Relaxed structures from a DFT study of MoO2(CH3)Cl adsorbed on Mo(111)

They can include metastable forms and reference structures, such as a clean host or a free molecule. Learned potentials proposed many of the starting structures, and made any amorphous part.

A slab (CClH3Mo85O2), relaxed in rev-vdW-DF2 with the first 42 atoms held:
92
Lattice="11.7814 0 0 -5.8907 10.203 0 0 0 25" pbc="T T F"
Mo 9.257 0.486 6
Mo 1.683 1.943 6
Mo 5.891 3.401 6
Mo -1.683 4.859 6
Mo 2.525 6.316 6
Mo 6.732 7.774 6
Mo -0.841 9.231 6
Mo 6.732 0.972 6.909
Mo -0.841 2.429 6.909
Mo 3.366 3.887 6.909
Mo 7.574 5.344 6.909
Mo 0 6.802 6.909
Mo 4.208 8.26 6.909
Mo -3.366 9.717 6.909
Mo 0 0 7.818
Mo 4.208 1.458 7.818
Mo 8.415 2.915 7.818
Mo 0.842 4.373 7.818
Mo 5.049 5.83 7.818
Mo -2.525 7.288 7.818
Mo 1.683 8.745 7.818
Mo 9.257 0.486 8.727
Mo 1.683 1.943 8.727
Mo 5.891 3.401 8.727
Mo -1.683 4.859 8.727
Mo 2.525 6.316 8.727
Mo 6.732 7.774 8.727
Mo -0.841 9.231 8.727
Mo 6.732 0.972 9.636
Mo -0.841 2.429 9.636
Mo 3.366 3.887 9.636
Mo 7.574 5.344 9.636
Mo 0 6.802 9.636
Mo 4.208 8.26 9.636
Mo -3.366 9.717 9.636
Mo 0 0 10.545
Mo 4.208 1.458 10.545
Mo 8.415 2.915 10.545
Mo 0.842 4.373 10.545
Mo 5.049 5.83 10.545
Mo -2.525 7.288 10.545
Mo 1.683 8.745 10.545
Mo -1.68 4.856 11.442
Mo 9.256 0.488 11.472
Mo 1.673 1.948 11.465
Mo 5.899 3.404 11.47
Mo 2.517 6.311 11.471
Mo 6.726 7.778 11.463
Mo -0.835 9.233 11.465
Mo 6.736 0.968 12.394
Mo -0.838 2.432 12.385
Mo 3.369 3.878 12.387
Mo 7.574 5.355 12.386
Mo -0.019 6.806 12.394
Mo 4.209 8.246 12.381
Mo -3.368 9.721 12.371
Mo 11.762 0.012 13.303
Mo 4.207 1.452 13.29
Mo 8.419 2.928 13.307
Mo 0.827 4.38 13.305
Mo 5.066 5.826 13.303
Mo -2.534 7.296 13.273
Mo 1.667 8.722 13.305
Mo 9.239 0.455 14.235
Mo 5.901 3.403 14.236
Mo -1.71 4.886 14.203
Mo 1.685 1.928 14.255
Mo 2.504 6.291 14.25
Mo 6.771 7.758 14.264
Mo -0.864 9.193 14.263
Mo 6.739 0.964 15.011
Mo 3.384 3.863 15.011
Mo 4.195 8.236 15.003
Mo -3.387 9.755 15.009
Mo -0.852 2.416 15.121
Mo 7.54 5.353 15.146
Mo -0.014 6.817 15.149
Mo 4.208 1.459 15.74
Mo 8.439 2.879 15.847
Mo 0.896 4.349 15.813
Mo 4.99 5.855 15.768
Mo 1.719 8.775 15.769
Mo 5.882 10.124 15.758
Mo -2.59 7.514 15.892
Mo -1.754 4.96 16.707
O 8.057 4.524 16.98
O 0.1 5.761 16.986
H -0.781 1.888 17.522
C 10.136 2.586 17.461
H 9.26 2.01 17.849
Cl -2.385 6.954 18.2
H -1.441 3.348 18.261

A slab (CClH3Mo85O2), relaxed in rev-vdW-DF2 with the first 42 atoms held:
92
Lattice="11.7814 0 0 -5.8907 10.203 0 0 0 25" pbc="T T F"
Mo 9.257 0.486 6
Mo 1.683 1.943 6
Mo 5.891 3.401 6
Mo -1.683 4.859 6
Mo 2.525 6.316 6
Mo 6.732 7.774 6
Mo -0.841 9.231 6
Mo 6.732 0.972 6.909
Mo -0.841 2.429 6.909
Mo 3.366 3.887 6.909
Mo 7.574 5.344 6.909
Mo 0 6.802 6.909
Mo 4.208 8.26 6.909
Mo -3.366 9.717 6.909
Mo 0 0 7.818
Mo 4.208 1.458 7.818
Mo 8.415 2.915 7.818
Mo 0.842 4.373 7.818
Mo 5.049 5.83 7.818
Mo -2.525 7.288 7.818
Mo 1.683 8.745 7.818
Mo 9.257 0.486 8.727
Mo 1.683 1.943 8.727
Mo 5.891 3.401 8.727
Mo -1.683 4.859 8.727
Mo 2.525 6.316 8.727
Mo 6.732 7.774 8.727
Mo -0.841 9.231 8.727
Mo 6.732 0.972 9.636
Mo -0.841 2.429 9.636
Mo 3.366 3.887 9.636
Mo 7.574 5.344 9.636
Mo 0 6.802 9.636
Mo 4.208 8.26 9.636
Mo -3.366 9.717 9.636
Mo 0 0 10.545
Mo 4.208 1.458 10.545
Mo 8.415 2.915 10.545
Mo 0.842 4.373 10.545
Mo 5.049 5.83 10.545
Mo -2.525 7.288 10.545
Mo 1.683 8.745 10.545
Mo 2.522 6.315 11.443
Mo 9.257 0.478 11.473
Mo 1.684 1.951 11.475
Mo 5.891 3.401 11.468
Mo -1.675 4.861 11.465
Mo 6.731 7.772 11.463
Mo -0.835 9.232 11.466
Mo 6.727 0.971 12.389
Mo -0.85 2.43 12.387
Mo 3.379 3.887 12.4
Mo 7.583 5.344 12.377
Mo 0.014 6.796 12.369
Mo 4.213 8.247 12.394
Mo -3.377 9.708 12.379
Mo 4.187 1.462 13.303
Mo 8.404 2.914 13.293
Mo 0.853 4.382 13.311
Mo 5.047 5.826 13.284
Mo -2.509 7.293 13.289
Mo 1.688 8.728 13.313
Mo 5.872 10.188 13.303
Mo 9.239 0.465 14.242
Mo 1.661 1.961 14.24
Mo -1.703 4.87 14.225
Mo 2.546 6.305 14.214
Mo -0.861 9.234 14.209
Mo 5.866 3.439 14.277
Mo 6.692 7.734 14.261
Mo 6.703 0.972 15.002
Mo -0.878 2.429 15.005
Mo 7.638 5.346 15.013
Mo -3.391 9.699 14.999
Mo -0.031 6.809 15.115
Mo 3.373 3.803 15.161
Mo 4.234 8.316 15.16
Mo 8.413 2.901 15.739
Mo 0.039 0.028 15.768
Mo 4.214 1.38 15.769
Mo 0.813 4.345 15.82
Mo -2.577 7.329 15.808
Mo 1.653 8.765 15.826
Mo 5.204 5.8 15.873
Mo 2.776 6.252 16.686
O 2.441 4.305 17.023
O 3.184 8.185 17.022
Cl -0.781 7.084 17.514
C 4.669 5.884 18.046
H 5.134 4.88 18.155
H 5.436 6.673 18.192
H 3.953 5.982 18.879

A slab (CClH3Mo85O2), relaxed in rev-vdW-DF2 with the first 42 atoms held:
92
Lattice="11.7814 0 0 -5.8907 10.203 0 0 0 25" pbc="T T F"
Mo 9.257 0.486 6
Mo 1.683 1.943 6
Mo 5.891 3.401 6
Mo -1.683 4.859 6
Mo 2.525 6.316 6
Mo 6.732 7.774 6
Mo -0.841 9.231 6
Mo 6.732 0.972 6.909
Mo -0.841 2.429 6.909
Mo 3.366 3.887 6.909
Mo 7.574 5.344 6.909
Mo 0 6.802 6.909
Mo 4.208 8.26 6.909
Mo -3.366 9.717 6.909
Mo 0 0 7.818
Mo 4.208 1.458 7.818
Mo 8.415 2.915 7.818
Mo 0.842 4.373 7.818
Mo 5.049 5.83 7.818
Mo -2.525 7.288 7.818
Mo 1.683 8.745 7.818
Mo 9.257 0.486 8.727
Mo 1.683 1.943 8.727
Mo 5.891 3.401 8.727
Mo -1.683 4.859 8.727
Mo 2.525 6.316 8.727
Mo 6.732 7.774 8.727
Mo -0.841 9.231 8.727
Mo 6.732 0.972 9.636
Mo -0.841 2.429 9.636
Mo 3.366 3.887 9.636
Mo 7.574 5.344 9.636
Mo 0 6.802 9.636
Mo 4.208 8.26 9.636
Mo -3.366 9.717 9.636
Mo 0 0 10.545
Mo 4.208 1.458 10.545
Mo 8.415 2.915 10.545
Mo 0.842 4.373 10.545
Mo 5.049 5.83 10.545
Mo -2.525 7.288 10.545
Mo 1.683 8.745 10.545
Mo 9.248 0.491 11.475
Mo 1.677 1.948 11.463
Mo 5.891 3.406 11.45
Mo -1.683 4.854 11.467
Mo 2.528 6.313 11.474
Mo 6.733 7.771 11.463
Mo -0.837 9.225 11.467
Mo 6.717 0.969 12.382
Mo -0.847 2.429 12.39
Mo 3.368 3.863 12.393
Mo 7.561 5.338 12.377
Mo 0.004 6.797 12.381
Mo 4.207 8.258 12.388
Mo -3.373 9.712 12.384
Mo 11.774 0.007 13.291
Mo 4.199 1.447 13.268
Mo 8.384 2.916 13.323
Mo 0.873 4.363 13.313
Mo 5.039 5.815 13.304
Mo -2.533 7.266 13.298
Mo 1.668 8.762 13.303
Mo 9.235 0.523 14.246
Mo 5.878 3.363 14.224
Mo -1.675 4.844 14.224
Mo 2.554 6.306 14.249
Mo 6.732 7.784 14.236
Mo 1.71 1.937 14.269
Mo -0.873 9.252 14.26
Mo -0.859 2.446 15.023
Mo 0.005 6.789 15.003
Mo 4.205 8.297 15.008
Mo -3.406 9.673 15.012
Mo 6.711 0.947 15.123
Mo 7.578 5.364 15.076
Mo 3.365 3.857 15.152
Mo 11.756 0.007 15.738
Mo 0.787 4.392 15.772
Mo 5.016 5.903 15.806
Mo -2.484 7.299 15.764
Mo 1.671 8.662 15.752
Mo 4.069 1.333 15.921
Mo 8.453 2.956 15.884
Mo 5.866 3.243 16.794
O 4.244 4.495 16.977
H 7.153 0.48 17.16
C 7.372 1.583 17.403
O 4.585 1.915 17.602
Cl 7.764 4.797 17.581
H 8.465 1.594 17.657
H 6.847 1.712 18.37

A slab (CClH3Mo85O2), relaxed in rev-vdW-DF2 with the first 42 atoms held:
92
Lattice="11.7814 0 0 -5.8907 10.203 0 0 0 25" pbc="T T F"
Mo 9.257 0.486 6
Mo 1.683 1.943 6
Mo 5.891 3.401 6
Mo -1.683 4.859 6
Mo 2.525 6.316 6
Mo 6.732 7.774 6
Mo -0.841 9.231 6
Mo 6.732 0.972 6.909
Mo -0.841 2.429 6.909
Mo 3.366 3.887 6.909
Mo 7.574 5.344 6.909
Mo 0 6.802 6.909
Mo 4.208 8.26 6.909
Mo -3.366 9.717 6.909
Mo 0 0 7.818
Mo 4.208 1.458 7.818
Mo 8.415 2.915 7.818
Mo 0.842 4.373 7.818
Mo 5.049 5.83 7.818
Mo -2.525 7.288 7.818
Mo 1.683 8.745 7.818
Mo 9.257 0.486 8.727
Mo 1.683 1.943 8.727
Mo 5.891 3.401 8.727
Mo -1.683 4.859 8.727
Mo 2.525 6.316 8.727
Mo 6.732 7.774 8.727
Mo -0.841 9.231 8.727
Mo 6.732 0.972 9.636
Mo -0.841 2.429 9.636
Mo 3.366 3.887 9.636
Mo 7.574 5.344 9.636
Mo 0 6.802 9.636
Mo 4.208 8.26 9.636
Mo -3.366 9.717 9.636
Mo 0 0 10.545
Mo 4.208 1.458 10.545
Mo 8.415 2.915 10.545
Mo 0.842 4.373 10.545
Mo 5.049 5.83 10.545
Mo -2.525 7.288 10.545
Mo 1.683 8.745 10.545
Mo 1.675 1.938 11.444
Mo 9.261 0.491 11.472
Mo 5.893 3.395 11.465
Mo -1.688 4.858 11.468
Mo 2.526 6.321 11.46
Mo 6.736 7.781 11.469
Mo -0.847 9.226 11.47
Mo 6.732 0.963 12.395
Mo -0.844 2.433 12.396
Mo 3.358 3.878 12.392
Mo 7.584 5.331 12.383
Mo -0.004 6.804 12.384
Mo 4.214 8.262 12.389
Mo -3.363 9.719 12.377
Mo 0.009 0.022 13.319
Mo 4.193 1.439 13.276
Mo 8.427 2.911 13.308
Mo 0.824 4.366 13.266
Mo 5.047 5.812 13.277
Mo -2.533 7.302 13.309
Mo 1.677 8.745 13.297
Mo 9.268 0.479 14.244
Mo 1.689 1.957 14.225
Mo 5.876 3.35 14.25
Mo 2.508 6.316 14.221
Mo 6.722 7.742 14.207
Mo -1.632 4.84 14.273
Mo -0.851 9.257 14.272
Mo 6.736 0.953 15.022
Mo 3.368 3.909 15.014
Mo 7.571 5.331 14.996
Mo -0.016 6.833 15.013
Mo 4.22 8.242 15
Mo -3.375 9.704 15.121
Mo -0.9 2.441 15.16
Mo 5.041 5.814 15.729
Mo 1.681 8.737 15.745
Mo 8.358 2.938 15.773
Mo -2.534 7.201 15.766
Mo -5.825 10.138 15.849
Mo 4.198 1.519 15.921
Mo 0.902 4.512 15.896
Mo 1.617 2.07 16.802
O -0.301 1.596 16.986
H -3.195 9.011 17.239
C -4.282 9.324 17.363
O 3.357 1.82 17.611
H -4.833 8.412 17.647
H -4.206 9.99 18.243
Cl 1.057 4.064 18.256

A slab (CClH3Mo85O2), relaxed in rev-vdW-DF2 with the first 42 atoms held:
92
Lattice="11.7814 0 0 -5.8907 10.203 0 0 0 25" pbc="T T F"
Mo 9.257 0.486 6
Mo 1.683 1.943 6
Mo 5.891 3.401 6
Mo -1.683 4.859 6
Mo 2.525 6.316 6
Mo 6.732 7.774 6
Mo -0.841 9.231 6
Mo 6.732 0.972 6.909
Mo -0.841 2.429 6.909
Mo 3.366 3.887 6.909
Mo 7.574 5.344 6.909
Mo 0 6.802 6.909
Mo 4.208 8.26 6.909
Mo -3.366 9.717 6.909
Mo 0 0 7.818
Mo 4.208 1.458 7.818
Mo 8.415 2.915 7.818
Mo 0.842 4.373 7.818
Mo 5.049 5.83 7.818
Mo -2.525 7.288 7.818
Mo 1.683 8.745 7.818
Mo 9.257 0.486 8.727
Mo 1.683 1.943 8.727
Mo 5.891 3.401 8.727
Mo -1.683 4.859 8.727
Mo 2.525 6.316 8.727
Mo 6.732 7.774 8.727
Mo -0.841 9.231 8.727
Mo 6.732 0.972 9.636
Mo -0.841 2.429 9.636
Mo 3.366 3.887 9.636
Mo 7.574 5.344 9.636
Mo 0 6.802 9.636
Mo 4.208 8.26 9.636
Mo -3.366 9.717 9.636
Mo 0 0 10.545
Mo 4.208 1.458 10.545
Mo 8.415 2.915 10.545
Mo 0.842 4.373 10.545
Mo 5.049 5.83 10.545
Mo -2.525 7.288 10.545
Mo 1.683 8.745 10.545
Mo 2.522 6.322 11.447
Mo 9.259 0.479 11.471
Mo 1.678 1.946 11.467
Mo 5.891 3.402 11.468
Mo -1.685 4.864 11.466
Mo 6.732 7.774 11.463
Mo -0.837 9.226 11.468
Mo 6.733 0.961 12.389
Mo -0.843 2.426 12.38
Mo 3.368 3.891 12.395
Mo 7.577 5.34 12.382
Mo -0.004 6.79 12.389
Mo 4.214 8.246 12.393
Mo -3.371 9.707 12.381
Mo 4.195 1.464 13.28
Mo 8.414 2.918 13.292
Mo 0.825 4.386 13.291
Mo 5.045 5.844 13.284
Mo -2.516 7.278 13.309
Mo 1.691 8.714 13.307
Mo 5.878 10.179 13.303
Mo 9.26 0.479 14.238
Mo 1.662 1.95 14.248
Mo 2.528 6.299 14.243
Mo -0.854 9.23 14.231
Mo 5.887 3.407 14.252
Mo -1.664 4.847 14.266
Mo 6.714 7.746 14.255
Mo 6.729 0.959 15.003
Mo -0.856 2.413 15.014
Mo 3.357 3.868 15.036
Mo 7.578 5.338 15.02
Mo -3.373 9.714 15.003
Mo -0.067 6.8 15.146
Mo 4.246 8.264 15.167
Mo 4.188 1.45 15.729
Mo 8.398 2.909 15.737
Mo 0.052 0.037 15.77
Mo -2.596 7.315 15.777
Mo 1.667 8.755 15.809
Mo 0.864 4.235 15.867
Mo 5.143 5.709 15.861
Mo 2.418 6.347 16.831
O 0.686 7.369 16.991
O 3.277 8.229 16.98
H 0.103 4.693 17.948
C 1.219 4.802 18.026
Cl 4.379 5.631 18.167
H 1.659 3.842 18.352
H 1.331 5.516 18.863
